Relaxed surfaces of Cs2TeF6 (Fm-3m)

Miller indices refer to the conventional cell with roughly a = 9.3 Å. A slab's termination, or an adsorbate's site, needn't be the most stable one. Unless it was free, the lattice is the bulk crystal's, which may come from another functional.

A (111) slab (6 Cs, 18 F and 3 Te atoms), relaxed in r2SCAN+rVV10:
27
Lattice="6.4621 0 0 -3.2311 5.5964 0 0 0 29.5708" pbc="T T F"
Cs 3.231 1.865 8.341
F 0 2.003 8.526
F -1.496 4.595 8.526
F 1.496 4.595 8.526
Te 0 0 9.203
F 1.293 0.746 10.525
F 5.17 0.746 10.525
F 3.231 4.104 10.525
Cs 0 3.731 10.881
Cs 0 0 13.369
F -1.482 2.875 13.603
F 1.482 2.875 13.603
F 0 5.442 13.603
Te 0 3.731 14.785
F 0 2.02 15.967
F -1.482 4.586 15.967
F 1.482 4.586 15.967
Cs 3.231 1.865 16.202
Cs 0 3.731 18.69
F 1.938 1.119 19.046
F 4.524 1.119 19.046
F 3.231 3.358 19.046
Te 3.231 1.865 20.368
F -1.496 2.867 21.045
F 1.496 2.867 21.045
F 0 5.459 21.045
Cs 0 0 21.23

A (331) slab (10 Cs, 30 F and 5 Te atoms), relaxed in r2SCAN+rVV10:
45
Lattice="6.4621 0 0 3.2311 14.0839 0 0 0 27.6271" pbc="T T F"
F 5.073 14.014 8.307
F 7.851 14.014 8.307
Cs 3.231 2.284 9.095
F 6.462 1.759 9.162
Te 3.231 13.885 9.312
Cs 6.462 12.015 10.165
F 3.231 11.987 10.326
F 1.483 4.573 10.495
F 4.979 4.573 10.495
F 1.262 0.222 10.818
F 5.201 0.222 10.818
Cs 6.462 7.293 11.377
Te 3.231 5.275 11.469
F 3.231 7.413 11.61
F 3.231 3.419 12.146
Cs 6.462 2.753 12.244
F 5.028 10.015 12.366
F 7.896 10.015 12.366
F 1.94 5.493 12.96
F 4.523 5.493 12.96
Cs 3.231 12.575 13.191
F 6.462 12.413 13.315
Te 6.462 10.378 13.814
F 6.462 8.342 14.312
Cs 3.231 8.181 14.437
F 1.291 1.178 14.667
F 5.171 1.178 14.667
F 5.028 10.74 15.262
F 7.896 10.74 15.262
Cs 3.231 3.919 15.383
F 6.462 3.252 15.481
F 3.231 13.342 16.017
Te 6.462 1.396 16.159
Cs 6.462 13.462 16.25
F 1.97 6.449 16.809
F 4.493 6.449 16.809
F 1.748 2.099 17.132
F 4.714 2.099 17.132
F 3.231 8.768 17.301
Cs 6.462 8.741 17.462
Te 3.231 6.87 18.315
Cs 6.462 4.388 18.532
F 3.231 4.913 18.465
F 5.073 6.742 19.32
F 7.851 6.742 19.32

A (110) slab (8 Cs, 24 F and 4 Te atoms), relaxed in r2SCAN+rVV10:
36
Lattice="6.4621 0 0 0 9.1388 0 0 0 29.0123" pbc="T T F"
F 1.913 0 8.468
F 4.549 0 8.468
Te 0 0 9.387
F 0 2.004 9.775
Cs 3.231 2.212 9.774
Cs 3.231 6.927 9.774
F 0 7.135 9.775
F 1.251 0 10.958
F 5.211 0 10.958
F 1.579 4.569 11.46
F 4.883 4.569 11.46
Cs 0 2.259 12.822
Te 3.231 4.569 12.834
Cs 0 6.88 12.822
F 3.231 2.508 13.029
F 3.231 6.631 13.029
F 1.882 4.569 14.318
F 4.58 4.569 14.318
F 1.349 0 14.694
F 5.113 0 14.694
F 0 2.061 15.983
F 0 7.077 15.983
Te 0 0 16.178
Cs 3.231 2.31 16.19
Cs 3.231 6.829 16.19
F 1.652 0 17.553
F 4.81 0 17.553
F 1.98 4.569 18.054
F 4.482 4.569 18.054
Cs 0 2.357 19.238
F 3.231 2.565 19.237
F 3.231 6.573 19.237
Cs 0 6.781 19.238
Te 3.231 4.569 19.625
F 1.318 4.569 20.545
F 5.145 4.569 20.545

A (211) slab (12 Cs, 36 F and 6 Te atoms), relaxed in r2SCAN+rVV10 with the first 24 atoms held:
54
Lattice="6.4621 0 0 0 15.8289 0 0 0 28.4212" pbc="T T F"
F 1.47 4.076 11.921
F 4.993 4.076 11.921
F 3.231 9.353 12.601
Cs 0 1.319 12.769
Te 0 5.276 12.769
Cs 0 9.234 12.769
F 3.231 1.2 12.938
F 1.47 6.476 13.618
F 4.993 6.476 13.618
F 1.762 14.629 13.786
F 4.701 14.629 13.786
F 0 4.076 14.466
Te 3.231 0 14.635
Cs 3.231 3.957 14.635
Cs 3.231 11.872 14.635
F 0 11.752 14.803
F 1.762 1.2 15.483
F 4.701 1.2 15.483
F 1.47 9.353 15.652
F 4.993 9.353 15.652
F 3.231 14.629 16.332
Cs 0 6.595 16.5
Te 0 10.553 16.5
Cs 0 14.51 16.5
F 1.352 14.416 8.417
F 5.111 14.416 8.417
Te 0 15.763 8.89
Cs 0 11.705 9.197
F 3.231 11.899 9.393
F 1.362 0.831 9.973
F 5.1 0.831 9.973
F 1.509 9.182 10.316
F 4.954 9.182 10.316
F 0 14.663 10.467
Te 3.231 10.33 10.824
Cs 3.231 6.497 10.996
Cs 3.231 14.426 10.959
F 0 6.518 11.132
F 1.914 11.521 11.748
F 4.548 11.521 11.748
F 3.231 6.142 16.946
F 1.551 11.737 17.242
F 4.912 11.737 17.242
F 1.887 4.163 17.667
F 4.575 4.163 17.667
F 0 9.265 18.125
Cs 3.231 9.211 18.233
Cs 3.231 0.959 18.356
F 0 0.58 18.604
Te 3.231 5.237 18.675
F 1.741 6.621 18.925
F 4.721 6.621 18.925
Cs 0 3.012 19.728
F 3.231 3.243 19.927

A (111) slab (8 Cs, 24 F and 4 Te atoms), relaxed in r2SCAN+rVV10 with the first 10 atoms held:
36
Lattice="6.4621 0 0 -3.2311 5.5964 0 0 0 34.8471" pbc="T T F"
Te 0 3.731 14.785
F 0 2.034 15.985
F -1.47 4.579 15.985
F 1.47 4.579 15.985
Cs 3.231 1.865 16.104
Cs 0 3.731 18.743
F 1.762 1.017 18.862
F 4.701 1.017 18.862
F 3.231 3.562 18.862
Te 3.231 1.865 20.062
Cs 3.231 1.865 8.352
F 0 1.999 8.534
F -1.5 4.597 8.534
F 1.5 4.597 8.534
Te 0 0 9.221
F 1.295 0.748 10.542
F 5.167 0.748 10.542
F 3.231 4.101 10.542
Cs 0 3.731 10.888
Cs 0 0 13.385
F -1.494 2.868 13.608
F 1.494 2.868 13.608
F 0 5.456 13.608
F 3.231 0.141 21.239
F 1.737 2.728 21.239
F 4.725 2.728 21.239
Cs 0 0 21.462
Cs 3.231 1.865 23.959
F 0 1.496 24.305
F -1.936 4.849 24.305
F 1.936 4.849 24.305
Te 0 0 25.626
F 1.732 1 26.313
F 4.731 1 26.313
F 3.231 3.597 26.313
Cs 0 3.731 26.495
